Relaxed surfaces of O5FCs8CrN9 (P1)

Miller indices refer to the conventional cell with roughly a = 7.9 Å, b = 7.9 Å, c = 9.6 Å, alpha = 108.1°, beta = 96.8°, gamma = 90.1°. A slab's termination, or an adsorbate's site, needn't be the most stable one. Unless it was free, the lattice is the bulk crystal's, which may come from another functional.

A (001) slab (2 Cr, 16 Cs, 2 F, 18 N and 10 O atoms), relaxed in r2SCAN+rVV10 with the first 20 atoms held:
48
Lattice="7.9158 0 0 -0.0012 7.9068 0 0 0 32.5873" pbc="T T F"
O 5.776 4.025 13.18
O 3.827 5.881 13.208
N 0.313 0.435 13.412
N 1.105 1.286 13.602
N 1.901 2.143 13.757
Cs 5.049 1.219 14.089
Cr 4.976 5.12 14.119
Cs 1.038 5.28 14.285
O 6.056 6.246 14.635
O 4.283 4.37 15.391
Cs 2.169 2.448 17.196
Cs 5.8 6.207 17.462
N 1.016 7.199 17.529
N 5.246 1.495 17.616
N 6.072 2.338 17.591
N 6.901 3.174 17.613
N 1.866 6.408 17.733
N 2.706 5.613 17.966
Cs 7.575 0.9 20.094
O 2.054 2.329 20.09
Cs 1.008 5.13 8.229
Cs 4.988 1.162 8.311
N 0.25 0.275 8.648
N 1.019 1.168 8.62
N 1.788 2.061 8.631
N 5.869 4.371 8.693
N 4.973 5.136 8.672
N 4.074 5.899 8.685
O 4.987 1.156 10.935
F 0.995 5.145 10.984
Cs 7.375 2.621 11.17
Cs 3.504 3.579 11.202
Cs 2.586 7.635 11.179
Cs 6.42 6.663 11.319
Cs 4.403 3.775 20.233
Cs 0.579 4.754 20.342
F 5.986 6.289 20.29
Cs 3.463 7.819 20.368
O 1.044 7.235 22.238
O 2.972 5.329 22.271
N 5.198 1.456 22.485
N 6.011 2.308 22.513
N 6.819 3.165 22.486
Cr 2.005 6.296 23.229
Cs 2.014 2.328 23.256
Cs 5.99 6.288 23.329
O 1.048 5.35 24.138
O 2.955 7.271 24.115

A (001) slab (2 Cr, 16 Cs, 2 F, 18 N and 10 O atoms), relaxed in r2SCAN+rVV10 with the first 20 atoms held:
48
Lattice="7.9158 0 0 -0.0012 7.9068 0 0 0 32.2682" pbc="T T F"
O 7.215 3.206 12.497
Cs 5.1 1.284 14.302
Cs 0.815 5.043 14.567
N 3.947 6.036 14.634
N 0.261 0.332 14.722
N 1.087 1.174 14.697
N 1.916 2.01 14.719
N 4.797 5.244 14.839
N 5.637 4.449 15.072
O 4.985 1.165 17.196
Cs 7.354 2.595 17.232
Cs 2.589 7.643 17.2
Cs 3.468 3.552 17.299
Cs 6.402 6.69 17.395
F 0.97 5.14 17.488
O 5.776 4.025 19.292
O 3.827 5.881 19.319
N 0.313 0.435 19.524
N 1.105 1.286 19.714
Cs 5.049 1.219 20.201
Cs 2.278 1.461 8.266
Cs 6.382 2.409 8.336
Cs 5.551 6.489 8.317
O 7.867 0.018 8.41
F 3.883 3.977 8.392
Cs 1.441 5.566 8.542
O 0.758 2.892 10.239
O 6.681 4.705 10.302
N 3.254 7.229 10.504
N 4.031 0.195 10.667
N 4.81 1.07 10.792
Cr 7.868 3.974 11.213
Cs 0.071 0.155 11.373
Cs 3.959 4.162 11.514
O 1.029 5.127 11.69
N 1.902 2.146 19.837
Cr 4.979 5.13 20.233
Cs 1.025 5.278 20.539
O 6.053 6.255 20.747
O 4.28 4.385 21.502
N 2.858 7.551 22.288
N 7.332 3.376 22.79
N 2.597 6.666 23.025
N 6.563 2.528 23.074
Cs 2.548 2.631 23.151
N 5.789 1.682 23.352
Cs 5.699 6.242 23.59
N 2.358 5.767 23.748

A (100) slab (2 Cr, 16 Cs, 2 F, 18 N and 10 O atoms), relaxed in r2SCAN+rVV10 with the first 21 atoms held:
48
Lattice="7.9158 0 0 -2.9311 9.0808 0 0 0 31.0926" pbc="T T F"
N 1.917 5.721 12.488
N 4.834 1.765 13.016
Cs 5.101 5.215 13.154
N 1.088 5.593 13.314
O 4.987 8.07 13.643
N 4.038 1.502 13.847
Cs 0.065 1.976 13.975
N 0.262 5.509 14.153
N 3.245 1.204 14.666
Cs 2.592 7.89 15.061
Cs -1.511 7.962 16.032
N 3.95 5.14 16.327
O 1.073 2.148 16.901
O 6.761 0.686 17.08
N 4.799 5.242 17.138
Cs 0.818 4.947 17.302
F 0.972 7.856 17.581
Cs 3.972 1.678 17.815
Cr -0.006 1.492 17.952
N 5.639 5.371 17.956
O -0.699 2.658 18.859
Cs 1.565 0.199 7.974
O 1.264 3.043 9.014
O 6.978 1.542 9.252
Cs 0.997 5.904 9.445
N 4.065 5.537 9.542
N 5.03 6.197 9.628
F 0.804 8.794 9.55
N -1.937 6.889 9.74
Cr 0.136 2.474 10.076
Cs 4.186 2.495 10.053
O -0.646 3.7 10.828
O 0.911 1.513 11.167
Cs 3.499 8.464 11.269
Cs -0.519 8.296 12.223
O 0.787 0.411 18.909
Cs 3.454 7.425 19.094
N 2.662 3.914 19.786
Cs -0.509 7.491 20.275
N 1.842 4.369 20.497
N 5.012 0.676 21.026
Cs 5.553 4.314 20.955
N 1.016 4.84 21.198
O 4.9 7.111 21.446
Cs 0.171 1.063 21.651
N 4.103 0.774 21.781
N 3.198 0.839 22.526
Cs 2.822 7.043 22.932

A (01-2) slab (3 Cr, 24 Cs, 3 F, 27 N and 15 O atoms), relaxed in r2SCAN+rVV10 with the first 26 atoms held:
72
Lattice="7.9068 0 0 1.162 15.7332 0 0 0 30.3945" pbc="T T F"
Cs 2.592 4.712 12.721
Cs 6.683 3.935 13.142
N 1.996 8.04 13.419
Cs 6.118 13.396 13.742
N 1.154 7.377 13.913
Cs 5.191 7.673 13.864
N 3.056 14.491 14.043
O 1.163 2.75 14.095
N 2.205 13.733 14.341
N 8.225 6.685 14.369
Cs 3.546 1.474 14.743
O 7.028 10.102 14.693
N 1.348 12.991 14.669
Cs 7.641 0.787 15.421
N 4.199 5.067 15.602
N 4.991 4.253 15.92
Cr 6.279 10.263 16.133
F 6.258 15.117 16.088
N 5.786 3.431 16.209
Cs 2.272 10.22 16.199
O 5.517 11.726 16.223
O 5.152 9.082 16.328
Cs 1.044 4.312 16.534
Cs 3.755 13.954 17.252
O 7.373 10.144 17.361
Cs 7.846 13.177 17.673
Cs 8.654 11.144 8.274
N 2.214 5.116 9.316
N 5.67 10.794 9.315
Cs 5.176 3.914 9.448
Cs 5.246 13.923 9.361
N 1.283 4.551 9.76
Cs 3.661 8.083 9.824
N 2.171 13.795 9.844
O 1.36 9.349 9.921
O 5.695 0.924 10.095
N 0.35 4.01 10.244
N 1.11 13.618 10.326
N 5.741 10.411 10.428
Cs 7.758 7.366 10.797
N 7.955 13.413 10.795
F 5.151 5.931 11.445
N 5.788 10 11.533
Cs 1.064 0.967 11.627
Cr 5.016 0.961 11.579
O 5.075 15.49 11.728
O 4.244 2.415 11.766
Cs 1.031 10.777 12.264
O 6.149 0.819 12.764
N 2.128 1.684 18.02
Cs 5.973 6.844 18.258
N 1.271 0.96 18.384
Cs 5.296 1.149 18.532
N 2.844 7.939 18.527
N 0.426 0.21 18.713
O 2.325 12.037 18.749
N 2.073 7.25 19.087
O 6.956 3.603 19.233
Cs 4.741 10.652 19.291
N 1.279 6.583 19.656
Cs 0.798 10.021 20.022
N 5.409 14.031 19.982
F 6.244 8.614 20.497
N 6.263 13.386 20.481
Cs 2.246 3.759 20.615
O 5.343 5.246 20.641
Cr 6.218 3.845 20.684
Cs 2.288 13.707 20.846
N 7.119 12.72 20.938
O 5.177 2.615 20.981
O 7.379 3.99 21.842
Cs 7.113 6.833 22.276

A (01-1) slab (2 Cr, 16 Cs, 2 F, 18 N and 10 O atoms), relaxed in r2SCAN+rVV10 with the first 21 atoms held:
48
Lattice="7.9068 0 0 1.1632 10.2934 0 0 0 29.5125" pbc="T T F"
Cs 3.544 9.43 12.269
Cs 7.786 2.474 12.628
N 4.622 1.54 12.724
N 1.893 6.684 12.836
Cs 4.955 5.568 13.048
Cs 7.639 9.113 13.18
N 1.042 6.134 13.437
N 8.092 5.612 14.059
F 5.095 8.146 14.397
N 0.833 0.617 15.116
O 5.865 3.029 15.351
Cs 4.028 0.483 15.676
N 7.897 0.238 15.851
O 4.354 5.16 16.01
Cs 2.592 7.614 15.954
Cr 5.115 3.807 16.574
N 8.225 10.111 16.565
Cs 1.109 3.798 16.651
Cs 6.683 7.102 16.674
O 3.989 2.832 17.269
O 6.21 4.24 17.728
O 5.92 6.829 8.503
N 1.05 4.342 8.578
Cs 4.19 4.394 8.608
Cs 1.466 1.051 9.02
N 7.979 3.925 9.075
O 4.421 9.011 9.105
N 7.011 3.467 9.577
Cs 5.574 0.601 9.74
Cr 5.12 7.629 9.677
Cs 1.044 7.403 9.814
O 3.95 6.641 10.292
O 6.174 8.036 10.887
O 9.029 10.272 10.932
N 3.167 2.636 11.225
N 3.893 2.1 11.987
O 1.216 6.478 17.983
N 4.368 9.003 18.277
N 5.228 8.718 19.039
N 0.318 1.736 19.243
Cs 3.724 5.646 19.344
Cs 1.303 8.923 19.403
N 1.224 2.378 19.64
Cs 5.072 1.802 19.845
N 6.09 8.41 19.776
N 2.114 3.049 20.02
Cs 7.712 5.264 20.268
F 5.36 4.181 21.009

A (1-11) slab (3 Cr, 24 Cs, 3 F, 27 N and 15 O atoms), relaxed in r2SCAN+rVV10 with the first 35 atoms held:
72
Lattice="10.359 0 0 -2.9213 10.8011 0 0 0 32.4363" pbc="T T F"
O 2.743 9.545 12.889
F 4.433 4.264 13.039
N 2.129 0.656 13.228
O 9.432 2.623 13.166
Cs 3.331 6.921 13.592
Cs 5.392 10.255 14.121
Cs 7.01 5.013 14.171
N 1.617 0.513 14.279
N 0.174 6.185 14.424
N -0.324 7.253 14.371
N 0.692 5.128 14.497
Cs 1.434 9.9 15.326
N 1.146 0.375 15.352
N 6.614 1.977 15.391
Cs 3.187 3.187 15.525
O 6.028 7.58 15.551
N 6 1.767 16.376
Cs -0.592 2.857 16.52
O 4.38 5.713 16.512
O 3.674 8.309 16.582
Cr 4.934 7.25 16.732
Cs -2 8.369 16.967
N 5.358 1.551 17.34
Cs 1.483 6.275 17.417
O 1.855 3.516 17.927
F 0.624 9.036 18.077
O 5.622 7.395 18.204
N 8.679 5.428 18.266
Cs 2.443 0.892 18.629
Cs 4.504 4.225 19.158
Cs 3.201 9.785 19.209
N 8.167 5.285 19.316
N 9.147 1.224 19.409
N 9.645 0.156 19.462
N 7.241 9.9 19.535
N 3.068 6.729 8.663
Cs -0.844 5.152 9.215
N 4.273 0.15 9.471
N 3.981 1.288 9.508
N 3.71 2.433 9.589
N 2.422 6.513 9.614
Cs 5.199 4.967 10.316
Cs 3.996 9.4 10.329
O -0.53 2.696 10.516
N 1.788 6.293 10.598
N 7.819 7.195 10.611
N 6.969 7.41 11.394
O 7.545 3.638 11.529
O 8.045 0.987 11.575
Cs 0.188 8.922 11.567
Cr 8.715 2.477 11.699
Cs 1.798 3.437 11.944
N 6.095 7.598 12.164
Cs 5.27 1.494 12.342
Cs 0.542 3.853 20.316
N 7.697 5.12 20.388
O 5.29 1.586 20.586
N 2.695 6.692 20.558
Cs -0.446 7.978 20.605
Cs 5.921 7.542 21.243
O 2.82 2.249 21.447
N 2.23 6.425 21.608
Cr 4.161 1.314 21.748
O 0.802 10.534 21.709
Cs 7.596 2.466 22.094
N 1.731 6.152 22.64
O 8.098 8.087 22.683
Cs -2.132 10.741 22.662
O 4.773 1.765 23.204
F -0.247 2.963 23.256
Cs -1.229 6.104 23.917
Cs 2.34 3.459 24.019

A (101) slab (4 Cr, 32 Cs, 4 F, 36 N and 20 O atoms), relaxed in r2SCAN+rVV10 with the first 40 atoms held:
96
Lattice="13.1142 0 0 3.5399 15.4308 0 0 0 27.5217" pbc="T T F"
N 3.423 2.414 11.808
Cs 7.197 3.812 11.792
Cs 3.988 6.369 11.756
N 5.193 10.129 11.808
Cs 8.967 11.528 11.792
Cs 5.758 14.084 11.756
N 10.849 3.682 11.991
N 12.619 11.397 11.991
N 2.846 1.684 12.533
N 10.327 4.618 12.485
N 4.616 9.4 12.533
N 12.097 12.334 12.485
Cs 5.819 0.217 12.603
Cs 7.589 7.932 12.603
Cs 9.734 0.708 12.877
N 9.785 5.555 12.949
Cs 11.504 8.424 12.877
N 11.555 13.271 12.949
F 6.026 5.743 13.761
F 7.796 13.458 13.761
N 1.748 5.753 14.001
N 3.518 13.469 14.001
Cs 13.362 2.831 14.216
Cs 15.132 10.546 14.216
O 7.157 2.551 14.538
O 8.927 10.267 14.538
N 14.454 6.697 14.574
N 16.224 14.413 14.574
Cs 4.239 3.59 14.746
Cs 6.009 11.305 14.746
N 14.073 7.633 15.185
N 15.843 15.348 15.185
O 7.892 0.097 15.294
O 9.662 7.812 15.294
Cs 4.432 7.68 15.372
Cs 6.202 15.396 15.372
Cr 7 1.409 15.721
Cs 8.105 5.196 15.727
Cr 8.77 9.125 15.721
Cs 9.875 12.911 15.727
F 13.08 12.196 8.354
N 7.309 4.562 8.554
N 8.853 12.287 8.607
Cs 5.621 1.742 8.793
Cs 7.372 9.478 8.791
Cs 11.59 9.969 8.866
Cs 9.646 2.25 9.072
N 6.915 5.513 9.125
N 8.565 13.269 9.183
O 12.505 1.563 9.266
O 14.323 8.999 9.323
N 6.563 6.458 9.74
Cs 11.68 14.046 9.748
Cs 9.906 6.476 9.776
Cs 15.264 11.861 9.846
N 8.316 14.244 9.806
O 3.773 14.47 9.773
O 1.931 6.455 9.857
Cr 12.412 0.277 10.286
Cr 14.139 7.739 10.341
Cs 13.707 3.902 10.444
O 12.545 7.272 10.368
O 14.38 15.2 10.357
O 7.559 1.334 10.629
O 9.295 8.923 10.627
N 4.008 3.16 11.109
N 5.793 10.872 11.119
O 12.905 0.757 11.785
O 14.594 8.189 11.854
O 5.414 0.951 15.817
O 7.185 8.672 15.823
N 10.701 2.862 16.105
N 13.251 12.567 16.23
N 11.286 3.813 16.486
O 2.218 2.512 16.608
O 4.079 10.284 16.64
N 11.903 4.744 16.861
N 13.311 11.725 17.06
Cs 9.87 0.116 17.243
O 7.493 1.967 17.171
O 9.257 9.738 17.154
Cs 3.287 12.634 17.323
N 5.202 5.003 17.446
Cs 1.872 5.288 17.372
Cs 11.806 7.963 17.503
N 6.765 12.968 17.56
N 13.401 10.893 17.886
Cs 13.331 1.733 17.989
N 5.089 6.004 18.064
N 6.251 13.863 18.132
Cs 4.404 2.021 18.329
Cs 6.377 9.861 18.339
N 4.948 7.013 18.649
N 5.712 14.769 18.661
Cs 2.563 9.096 18.915
F 13.89 7.108 19.087
